Relaxed crystal structures

Sc2SnTe4 (C2/m), relaxed in r2SCAN:
{"group": "C2/m", "cell": {"a": 14.868, "b": 4.231, "c": 7.238, "beta": 99.21}, "sites": [["Sc", "4i", 0.2539, 0, 0.745], ["Sn", "2a", 0, 0, 0], ["Te", "4i", 0.1358, 0, 0.3794], ["Te", "4i", 0.3642, 0, 0.1204]]}

PbSc2Te4 (C2/m), relaxed in r2SCAN:
{"group": "C2/m", "cell": {"a": 16.559, "b": 4.24, "c": 7.282, "beta": 114.18}, "sites": [["Sc", "4i", 0.2575, 0, 0.2761], ["Pb", "2a", 0, 0, 0], ["Te", "4i", 0.1339, 0, 0.4727], ["Te", "4i", 0.3533, 0, 0.0118]]}

PbSc2Te4 (C2/m), relaxed in r2SCAN:
{"group": "C2/m", "cell": {"a": 15.158, "b": 4.253, "c": 7.259, "beta": 98.91}, "sites": [["Sc", "4i", 0.2543, 0, 0.7448], ["Pb", "2a", 0, 0, 0], ["Te", "4i", 0.1384, 0, 0.3826], ["Te", "4i", 0.3603, 0, 0.121]]}
